Relaxed structures: P63mc GaN(11-20) on C2/c Y2MoO6(010)

3 cells of GaN(11-20) on 1 of Y2MoO6(010), with [1-100] along [001]; the film is strained by −0.2% and −3.4% in the plane and +1.5% along its normal. The learned potential PET-MAD placed the film on the substrate, for up to three pairs of terminations. DFT then relaxed up to 6 Å on each side of the interface, with the rest of the substrate held and the rest of the film rigid, and the same atoms of each slab alone.

The interface (72 Ga, 16 Mo, 72 N, 96 O and 32 Y atoms), relaxed in r2SCAN+rVV10:
288
Lattice="5.3349 0 0 0.2295 15.4876 0 0 0 53.76" pbc="T T F"
O 4.602 1.832 6.707
O 2.706 6.643 6.824
O 0.609 14.278 6.831
O 5.028 9.293 6.882
O 4.788 4.743 6.963
O 3.155 11.379 7.072
Y 0.664 2.935 7.673
Y 4.351 0.043 7.767
Mo 3.601 5.619 7.944
Y 1.6 12.899 7.948
Mo 4.153 10.276 8.041
Y 1.2 7.891 8.121
O 2.533 4.261 8.509
O 2.761 9.375 8.838
O 5.278 11.563 8.753
O 4.951 6.499 8.882
O 2.963 14.338 8.969
O 0.271 1.272 9.162
O 2.461 6.679 9.474
O 5.337 9.119 9.48
O 2.972 1.607 9.592
O 5.512 13.968 9.643
O 5.309 3.725 9.687
O 2.746 11.96 9.835
Mo 4.069 13.094 10.397
Y 1.433 0.011 10.524
Mo 4.267 2.417 10.479
Y 1.59 5.123 10.761
Y 4.075 7.745 10.806
Y 1.263 10.387 10.778
O 3.381 3.644 11.449
O 4.848 11.877 11.453
O 3.409 14.244 11.594
O 4.901 1.254 11.682
O 0.148 6.322 11.801
O 2.721 9.179 11.811
O 2.831 6.325 12.224
O 5.401 9.163 12.224
O 2.194 1.238 12.364
O 0.703 14.25 12.364
O 0.738 3.647 12.581
O 2.159 11.84 12.581
Y 1.448 7.744 13.205
Y 4.282 5.131 13.297
Y 3.95 10.356 13.297
Y 4.001 0 13.507
Mo 1.553 2.388 13.576
Mo 1.344 13.099 13.576
O 2.78 3.549 14.271
O 5.452 11.939 14.271
O 0.153 1.635 14.443
O 2.744 13.852 14.443
O 5.384 6.614 14.615
O 2.848 8.874 14.615
O 2.733 1.13 14.92
O 5.499 14.358 14.92
O 2.629 6.108 15.092
O 0.268 9.379 15.092
O 5.337 4.195 15.265
O 2.895 11.293 15.265
Mo 1.23 5.355 15.959
Y 4.116 7.744 16.029
Mo 1.668 10.132 15.959
Y 3.835 2.612 16.238
Y 4.397 12.875 16.238
Y 1.334 0 16.331
O 2.045 4.096 16.954
O 0.852 11.391 16.954
O 0.588 6.506 17.171
O 2.309 8.982 17.171
O 5.286 1.419 17.312
O 2.946 14.069 17.312
O 2.619 1.419 17.714
O 0.278 14.069 17.714
O 3.255 6.506 17.855
O 4.976 8.982 17.855
O 4.712 4.096 18.072
O 3.52 11.391 18.072
Y 4.001 0 18.695
Y 1.167 2.612 18.788
Y 1.73 12.875 18.788
Y 1.448 7.744 18.997
Mo 3.897 5.355 19.067
Mo 4.335 10.132 19.067
O 2.67 4.195 19.761
O 0.227 11.293 19.761
O 5.296 6.108 19.933
O 2.936 9.379 19.933
O 0.066 1.13 20.106
O 2.832 14.358 20.106
O 2.717 6.614 20.41
O 0.18 8.874 20.41
O 2.821 1.635 20.583
O 5.411 13.852 20.583
O 0.113 3.549 20.755
O 2.785 11.939 20.755
Mo 4.22 2.388 21.45
Mo 4.012 13.099 21.45
Y 1.334 0 21.519
Y 1.615 5.131 21.729
Y 1.282 10.356 21.729
Y 4.116 7.744 21.821
O 3.405 3.647 22.445
O 4.827 11.84 22.445
O 4.862 1.238 22.661
O 3.37 14.25 22.661
O 2.71 9.133 22.815
O 0.189 6.35 22.857
O 2.87 6.329 23.16
O 2.159 1.288 23.267
O 5.382 9.165 23.308
O 0.747 14.2 23.344
O 2.152 11.844 23.482
O 0.727 3.691 23.634
Y 1.468 7.697 24.224
Y 4.304 5.201 24.347
Y 3.85 10.384 24.274
Y 4.318 15.463 24.432
Mo 1.617 2.409 24.535
Mo 1.369 13.048 24.565
O 5.365 11.964 25.145
O 2.897 3.565 25.16
O 2.765 13.954 25.377
O 0.246 1.62 25.459
O 2.851 1.181 25.703
O 2.634 9.013 25.7
O 2.676 6.152 25.81
O 5.423 6.618 25.842
O 0.256 14.326 25.881
O 2.733 11.484 26.041
O 0.396 4.208 26.472
O 0.231 9.568 26.55
Y 3.893 7.778 27.003
Y 4.215 12.952 26.991
Y 1.491 0.058 27.102
Y 3.77 2.641 27.107
Mo 1.489 5.482 27.09
Mo 1.7 10.356 27.188
O 3.141 4.725 27.812
O 1.153 12.07 27.752
O 3.663 14.907 27.825
O 1.76 2.085 27.868
O 1.624 7.134 27.941
O 3.219 9.743 28.064
N 0.766 4.729 29.093
N 4.311 7.238 29.246
N 0.841 9.81 29.198
N 0.934 14.884 29.249
Ga 4.266 0.122 29.327
N 4.377 2.054 29.255
Ga 0.825 2.759 29.28
Ga 4.276 5.329 29.282
N 4.31 12.362 29.284
Ga 0.749 7.902 29.413
Ga 4.393 10.486 29.404
Ga 0.777 13.01 29.427
Ga 1.556 0.118 30.825
Ga 3.459 2.673 30.824
N 3.434 4.63 30.849
Ga 1.617 5.28 30.795
N 1.637 2.068 30.886
N 1.66 7.217 30.924
Ga 3.469 7.845 30.866
N 3.513 9.775 30.937
Ga 1.712 10.419 30.863
N 1.717 12.343 30.925
Ga 3.508 13.038 30.877
N 3.59 14.966 30.906
N 0.78 4.638 32.438
Ga 4.231 0.124 32.496
N 4.272 2.063 32.484
Ga 0.755 2.692 32.477
Ga 4.298 5.266 32.475
N 4.316 7.204 32.489
Ga 0.79 7.849 32.523
N 0.845 9.787 32.483
Ga 4.375 10.447 32.524
N 4.381 12.383 32.495
Ga 0.857 13.032 32.516
N 0.936 14.966 32.478
Ga 1.558 0.12 34.091
N 1.588 2.06 34.101
Ga 3.405 2.692 34.087
N 3.445 4.633 34.09
Ga 1.631 5.264 34.079
N 1.654 7.204 34.11
Ga 3.465 7.848 34.098
N 3.513 9.787 34.112
Ga 1.71 10.438 34.095
N 1.727 12.375 34.104
Ga 3.538 13.029 34.103
N 3.596 14.963 34.103
Ga 4.225 0.113 35.707
N 4.244 2.053 35.707
Ga 0.726 2.694 35.707
N 0.777 4.635 35.707
Ga 4.302 5.275 35.707
N 4.32 7.216 35.707
Ga 0.802 7.857 35.707
N 0.853 9.798 35.707
Ga 4.378 10.438 35.707
N 4.397 12.378 35.707
Ga 0.879 13.019 35.707
N 0.93 14.96 35.707
Ga 1.558 0.113 37.322
N 1.576 2.053 37.322
Ga 3.393 2.694 37.322
N 3.444 4.635 37.322
Ga 1.634 5.275 37.322
N 1.653 7.216 37.322
Ga 3.47 7.857 37.322
N 3.521 9.798 37.322
Ga 1.711 10.438 37.322
N 1.729 12.378 37.322
Ga 3.546 13.019 37.322
N 3.597 14.96 37.322
Ga 4.225 0.113 38.937
N 4.244 2.053 38.936
Ga 0.726 2.694 38.937
N 0.777 4.635 38.937
Ga 4.302 5.275 38.937
N 4.32 7.216 38.936
Ga 0.802 7.857 38.937
N 0.853 9.798 38.937
Ga 4.378 10.438 38.937
N 4.397 12.378 38.936
Ga 0.879 13.019 38.937
N 0.93 14.96 38.937
Ga 1.558 0.113 40.552
N 1.576 2.053 40.551
Ga 3.393 2.694 40.551
N 3.444 4.635 40.552
Ga 1.634 5.275 40.552
N 1.653 7.216 40.551
Ga 3.47 7.857 40.551
N 3.521 9.798 40.552
Ga 1.711 10.438 40.552
N 1.729 12.378 40.551
Ga 3.546 13.019 40.551
N 3.597 14.96 40.552
Ga 4.225 0.113 42.167
N 4.244 2.053 42.166
Ga 0.726 2.694 42.166
N 0.777 4.635 42.167
Ga 4.302 5.275 42.167
N 4.32 7.216 42.166
Ga 0.802 7.857 42.166
N 0.853 9.798 42.167
Ga 4.378 10.438 42.167
N 4.397 12.378 42.166
Ga 0.879 13.019 42.166
N 0.93 14.96 42.167
Ga 1.565 0.122 43.759
N 1.567 2.063 43.784
Ga 3.385 2.701 43.759
N 3.453 4.642 43.783
Ga 1.642 5.284 43.759
N 1.643 7.226 43.784
Ga 3.462 7.864 43.759
N 3.529 9.804 43.783
Ga 1.718 10.447 43.759
N 1.72 12.388 43.784
Ga 3.538 13.026 43.759
N 3.606 14.967 43.783
Ga 4.242 0.112 45.429
N 4.242 2.05 45.389
Ga 0.707 2.697 45.429
N 0.78 4.635 45.39
Ga 4.318 5.274 45.429
N 4.318 7.212 45.389
Ga 0.783 7.86 45.429
N 0.857 9.797 45.39
Ga 4.395 10.437 45.429
N 4.395 12.375 45.389
Ga 0.86 13.022 45.429
N 0.933 14.96 45.39
Ga 1.738 0.251 46.797
Ga 3.216 2.826 46.799
Ga 1.815 5.413 46.797
Ga 3.293 7.988 46.799
Ga 1.891 10.576 46.797
Ga 3.37 13.151 46.799
N 1.547 2.058 47.029
N 3.473 4.626 47.028
N 1.624 7.221 47.029
N 3.549 9.788 47.028
N 1.7 12.383 47.029
N 3.626 14.951 47.028

The strained slab of P63mc GaN(11-20) alone (72 Ga and 72 N atoms), relaxed in r2SCAN+rVV10:
144
Lattice="5.3349 0 0 0.2295 15.4876 0 0 0 32" pbc="T T F"
N 4.21 2.027 7.106
N 0.791 4.596 7.105
N 4.286 7.19 7.106
N 0.867 9.758 7.105
N 4.363 12.352 7.106
N 0.944 14.921 7.105
Ga 4.388 0.217 7.32
Ga 0.547 2.792 7.32
Ga 4.465 5.38 7.32
Ga 0.623 7.955 7.32
Ga 4.541 10.543 7.32
Ga 0.7 13.117 7.32
Ga 1.563 0.081 8.7
N 1.568 2.019 8.742
Ga 3.367 2.667 8.702
N 3.436 4.604 8.74
Ga 1.639 5.244 8.7
N 1.644 7.181 8.742
Ga 3.444 7.83 8.702
N 3.512 9.766 8.74
Ga 1.716 10.406 8.7
N 1.721 12.344 8.742
Ga 3.52 12.992 8.702
N 3.589 14.929 8.74
N 0.775 4.611 10.35
N 0.852 9.773 10.35
N 0.928 14.935 10.35
Ga 4.222 0.092 10.369
N 4.226 2.032 10.35
Ga 0.708 2.671 10.368
Ga 4.299 5.255 10.369
N 4.302 7.194 10.35
Ga 0.785 7.834 10.368
Ga 4.375 10.417 10.369
N 4.378 12.357 10.35
Ga 0.861 12.996 10.368
Ga 1.548 0.087 11.961
N 1.567 2.026 11.967
Ga 3.382 2.668 11.962
N 3.433 4.607 11.967
Ga 1.624 5.249 11.961
N 1.644 7.188 11.967
Ga 3.458 7.831 11.962
N 3.509 9.769 11.967
Ga 1.701 10.412 11.961
N 1.72 12.351 11.967
Ga 3.534 12.993 11.962
N 3.586 14.932 11.967
Ga 4.215 0.087 13.575
N 4.233 2.028 13.574
Ga 0.715 2.668 13.574
N 0.766 4.61 13.575
Ga 4.291 5.25 13.575
N 4.31 7.19 13.574
Ga 0.792 7.831 13.574
N 0.843 9.772 13.575
Ga 4.368 10.412 13.575
N 4.386 12.353 13.574
Ga 0.868 12.994 13.574
N 0.919 14.935 13.575
Ga 1.547 0.087 15.19
N 1.566 2.028 15.189
Ga 3.383 2.668 15.189
N 3.434 4.61 15.19
Ga 1.624 5.25 15.19
N 1.642 7.19 15.189
Ga 3.459 7.831 15.189
N 3.51 9.772 15.19
Ga 1.7 10.412 15.19
N 1.719 12.353 15.189
Ga 3.536 12.994 15.189
N 3.587 14.935 15.19
Ga 4.215 0.087 16.804
N 4.233 2.028 16.804
Ga 0.715 2.668 16.804
N 0.766 4.61 16.804
Ga 4.291 5.25 16.804
N 4.31 7.19 16.804
Ga 0.792 7.831 16.804
N 0.843 9.772 16.804
Ga 4.368 10.412 16.804
N 4.386 12.353 16.804
Ga 0.868 12.994 16.804
N 0.919 14.935 16.804
Ga 1.547 0.087 18.419
N 1.566 2.028 18.419
Ga 3.383 2.668 18.419
N 3.434 4.61 18.419
Ga 1.624 5.25 18.419
N 1.642 7.19 18.419
Ga 3.459 7.831 18.419
N 3.51 9.772 18.419
Ga 1.7 10.412 18.419
N 1.719 12.353 18.419
Ga 3.536 12.994 18.419
N 3.587 14.935 18.419
Ga 4.215 0.087 20.034
N 4.233 2.028 20.034
Ga 0.715 2.668 20.034
N 0.766 4.61 20.034
Ga 4.291 5.25 20.034
N 4.31 7.19 20.034
Ga 0.792 7.831 20.034
N 0.843 9.772 20.034
Ga 4.368 10.412 20.034
N 4.386 12.353 20.034
Ga 0.868 12.994 20.034
N 0.919 14.935 20.034
Ga 1.555 0.096 21.626
Ga 3.375 2.675 21.626
Ga 1.631 5.259 21.626
Ga 3.451 7.838 21.626
Ga 1.708 10.421 21.626
Ga 3.528 13.001 21.626
N 1.556 2.037 21.652
N 3.442 4.616 21.651
N 1.633 7.2 21.652
N 3.519 9.779 21.651
N 1.709 12.362 21.652
N 3.595 14.941 21.651
Ga 4.231 0.086 23.297
N 4.231 2.024 23.256
Ga 0.696 2.672 23.296
N 0.77 4.609 23.258
Ga 4.308 5.249 23.297
N 4.308 7.186 23.256
Ga 0.773 7.834 23.296
N 0.846 9.772 23.258
Ga 4.384 10.411 23.297
N 4.384 12.349 23.256
Ga 0.849 12.997 23.296
N 0.923 14.934 23.258
Ga 1.728 0.225 24.665
Ga 3.206 2.8 24.666
Ga 1.804 5.388 24.665
Ga 3.283 7.962 24.666
Ga 1.881 10.55 24.665
Ga 3.359 13.125 24.666
N 1.537 2.033 24.897
N 3.462 4.6 24.896
N 1.613 7.195 24.897
N 3.539 9.762 24.896
N 1.69 12.358 24.897
N 3.615 14.925 24.896

The interface (72 Ga, 16 Mo, 72 N, 96 O and 32 Y atoms), relaxed in r2SCAN+rVV10:
288
Lattice="5.3349 0 0 0.2295 15.4876 0 0 0 53.76" pbc="T T F"
O 2.655 1.366 6.744
O 3.098 6.318 6.75
O 5.146 9.162 6.749
O 0.233 14.112 6.747
O 5.03 4.219 6.974
O 3.21 11.257 6.977
Y 4.002 -0.001 7.654
Y 1.408 2.579 7.791
Y 1.492 12.906 7.791
Mo 3.98 5.308 7.882
Mo 4.264 10.169 7.881
Y 1.456 7.74 8.023
O 5.406 11.378 8.649
O 2.839 4.1 8.653
O 5.296 6.224 8.766
O 2.955 9.25 8.772
O 0.094 1.167 8.895
O 2.806 14.321 8.897
O 2.697 6.583 9.366
O 0.216 8.896 9.367
O 2.828 1.614 9.552
O 5.408 13.868 9.553
O 0.17 3.559 9.716
O 2.731 11.927 9.714
Y 1.333 0 10.406
Mo 4.236 2.438 10.36
Mo 3.996 13.052 10.362
Y 1.63 5.154 10.657
Y 4.116 7.745 10.708
Y 1.266 10.335 10.657
O 3.411 3.648 11.377
O 4.821 11.84 11.378
O 4.881 1.24 11.514
O 3.35 14.248 11.517
O 0.159 6.322 11.713
O 2.737 9.167 11.715
O 2.831 6.325 12.134
O 5.401 9.163 12.134
O 2.194 1.238 12.275
O 0.703 14.25 12.275
O 0.738 3.647 12.492
O 2.159 11.84 12.492
Y 1.448 7.744 13.116
Y 4.282 5.131 13.208
Y 3.95 10.356 13.208
Y 4.001 0 13.418
Mo 1.553 2.388 13.487
Mo 1.344 13.099 13.487
O 2.78 3.549 14.181
O 5.452 11.939 14.181
O 0.153 1.635 14.354
O 2.744 13.852 14.354
O 5.384 6.614 14.526
O 2.848 8.874 14.526
O 2.733 1.13 14.831
O 5.499 14.358 14.831
O 2.629 6.108 15.003
O 0.268 9.379 15.003
O 5.337 4.195 15.176
O 2.895 11.293 15.176
Mo 1.23 5.355 15.87
Y 4.116 7.744 15.94
Mo 1.668 10.132 15.87
Y 3.835 2.612 16.149
Y 4.397 12.875 16.149
Y 1.334 0 16.242
O 2.045 4.096 16.865
O 0.852 11.391 16.865
O 0.588 6.506 17.082
O 2.309 8.982 17.082
O 5.286 1.419 17.223
O 2.946 14.069 17.223
O 2.619 1.419 17.625
O 0.278 14.069 17.625
O 3.255 6.506 17.766
O 4.976 8.982 17.766
O 4.712 4.096 17.982
O 3.52 11.391 17.982
Y 4.001 0 18.606
Y 1.167 2.612 18.698
Y 1.73 12.875 18.698
Y 1.448 7.744 18.908
Mo 3.897 5.355 18.977
Mo 4.335 10.132 18.977
O 2.67 4.195 19.672
O 0.227 11.293 19.672
O 5.296 6.108 19.844
O 2.936 9.379 19.844
O 0.066 1.13 20.017
O 2.832 14.358 20.017
O 2.717 6.614 20.321
O 0.18 8.874 20.321
O 2.821 1.635 20.493
O 5.411 13.852 20.493
O 0.113 3.549 20.666
O 2.785 11.939 20.666
Y 1.334 0 21.43
Mo 4.22 2.388 21.36
Mo 4.012 13.099 21.36
Y 1.615 5.131 21.639
Y 1.282 10.356 21.639
Y 4.116 7.744 21.732
O 3.405 3.647 22.355
O 4.827 11.84 22.355
O 4.862 1.238 22.572
O 3.37 14.25 22.572
O 0.187 6.343 22.741
O 2.733 9.157 22.69
O 5.412 9.153 23.093
O 2.856 6.279 23.17
O 0.661 14.219 23.23
O 2.163 1.274 23.286
O 0.748 3.643 23.428
O 2.09 11.781 23.598
Y 1.508 7.77 24.111
Y 4.398 5.144 24.214
Y 3.95 10.222 24.245
Y 3.94 0.037 24.357
Mo 1.558 2.45 24.49
Mo 1.205 13.069 24.47
O 2.91 3.52 25.062
O 5.263 11.944 25.172
O 0.168 1.549 25.311
O 2.639 13.885 25.251
O 3.168 8.528 25.37
O 0.39 6.483 25.665
O 2.694 1.167 25.846
O 5.347 14.317 25.759
O 0.374 9.425 25.893
O 0.222 4.032 26.005
O 2.628 11.078 26.372
O 2.79 5.879 26.503
Y 4.066 2.582 26.944
Y 4.37 7.699 26.896
Y 4.076 12.928 26.957
Mo 1.278 5.162 27.124
Y 1.462 15.48 27.061
Mo 1.321 10.223 27.234
O 1.831 3.471 27.726
O 1.899 13.454 27.673
O 4.694 0.705 27.838
O 1.557 8.535 27.882
O 5.131 11.036 27.899
O 5.14 5.812 28.041
N 2.093 0.677 29.23
N 2.192 5.795 29.169
N 4.089 8.37 29.215
N 2.24 10.904 29.161
N 4.152 13.527 29.249
N 4.034 3.219 29.261
Ga 2.325 12.876 29.349
Ga 4.107 15.457 29.324
Ga 2.239 2.555 29.411
Ga 3.962 5.092 29.385
Ga 2.316 7.693 29.407
Ga 4.031 10.262 29.36
Ga 1.257 0.01 30.831
Ga 1.327 5.175 30.836
Ga 4.917 7.744 30.845
Ga 1.411 10.319 30.843
Ga 4.982 12.918 30.839
N 4.784 0.632 30.905
Ga 4.852 2.56 30.856
N 1.314 3.247 30.909
N 4.857 5.815 30.915
N 1.392 8.379 30.912
N 4.939 10.963 30.885
N 1.461 13.545 30.901
N 2.114 0.636 32.48
Ga 2.181 2.572 32.507
N 3.994 3.215 32.488
Ga 4.004 5.149 32.511
N 2.194 5.802 32.469
Ga 2.258 7.737 32.516
N 4.069 8.383 32.48
Ga 4.082 10.321 32.5
N 2.269 10.961 32.465
Ga 2.327 12.907 32.496
N 4.141 13.536 32.487
Ga 4.155 15.477 32.496
N 4.788 0.635 34.105
Ga 4.841 2.571 34.097
N 1.319 3.221 34.104
Ga 1.338 5.157 34.092
N 4.866 5.805 34.107
Ga 4.918 7.742 34.095
N 1.396 8.386 34.106
Ga 1.416 10.325 34.091
N 4.942 10.964 34.101
Ga 4.992 12.905 34.094
N 1.472 13.542 34.103
Ga 1.491 15.482 34.092
N 2.121 0.635 35.708
Ga 2.171 2.576 35.708
N 3.988 3.217 35.708
Ga 4.007 5.158 35.708
N 2.197 5.798 35.708
Ga 2.248 7.739 35.708
N 4.065 8.38 35.708
Ga 4.083 10.32 35.708
N 2.274 10.96 35.708
Ga 2.324 12.902 35.708
N 4.141 13.542 35.708
Ga 4.16 15.483 35.708
N 4.788 0.635 37.323
Ga 4.839 2.576 37.323
N 1.321 3.217 37.323
Ga 1.34 5.158 37.323
N 4.864 5.798 37.323
Ga 4.915 7.739 37.323
N 1.398 8.38 37.323
Ga 1.416 10.32 37.323
N 4.941 10.96 37.323
Ga 4.992 12.902 37.323
N 1.474 13.542 37.323
Ga 1.493 15.483 37.323
N 2.121 0.635 38.938
Ga 2.171 2.576 38.938
N 3.988 3.217 38.938
Ga 4.007 5.158 38.938
N 2.197 5.798 38.938
Ga 2.248 7.739 38.938
N 4.065 8.38 38.938
Ga 4.083 10.32 38.938
N 2.274 10.96 38.938
Ga 2.324 12.902 38.938
N 4.141 13.542 38.938
Ga 4.16 15.483 38.938
N 4.788 0.635 40.553
Ga 4.839 2.576 40.553
N 1.321 3.217 40.552
Ga 1.34 5.158 40.553
N 4.864 5.798 40.553
Ga 4.915 7.739 40.553
N 1.398 8.38 40.552
Ga 1.416 10.32 40.553
N 4.941 10.96 40.553
Ga 4.992 12.902 40.553
N 1.474 13.542 40.552
Ga 1.493 15.483 40.553
N 2.121 0.635 42.168
Ga 2.171 2.576 42.167
N 3.988 3.217 42.167
Ga 4.007 5.158 42.168
N 2.197 5.798 42.168
Ga 2.248 7.739 42.167
N 4.065 8.38 42.167
Ga 4.083 10.32 42.168
N 2.274 10.96 42.168
Ga 2.324 12.902 42.167
N 4.141 13.542 42.167
Ga 4.16 15.483 42.168
N 4.779 0.629 43.784
Ga 4.847 2.57 43.76
N 1.33 3.208 43.785
Ga 1.332 5.149 43.76
N 4.856 5.791 43.784
Ga 4.923 7.732 43.76
N 1.407 8.37 43.785
Ga 1.409 10.311 43.76
N 4.932 10.954 43.784
Ga 5 12.895 43.76
N 1.483 13.533 43.785
Ga 1.485 15.474 43.76
N 2.117 0.636 45.391
Ga 2.191 2.573 45.43
N 3.99 3.221 45.39
Ga 3.99 5.159 45.43
N 2.193 5.798 45.391
Ga 2.267 7.736 45.43
N 4.067 8.384 45.39
Ga 4.067 10.321 45.43
N 2.27 10.961 45.391
Ga 2.344 12.898 45.43
N 4.143 13.546 45.39
Ga 4.144 15.484 45.43
Ga 5.016 2.445 46.8
Ga 1.159 5.02 46.798
Ga 5.092 7.608 46.8
Ga 1.236 10.182 46.798
Ga 5.169 12.77 46.8
Ga 1.312 15.345 46.798
N 4.759 0.645 47.029
N 1.35 3.212 47.031
N 4.836 5.807 47.029
N 1.427 8.375 47.031
N 4.912 10.97 47.029
N 1.503 13.537 47.031
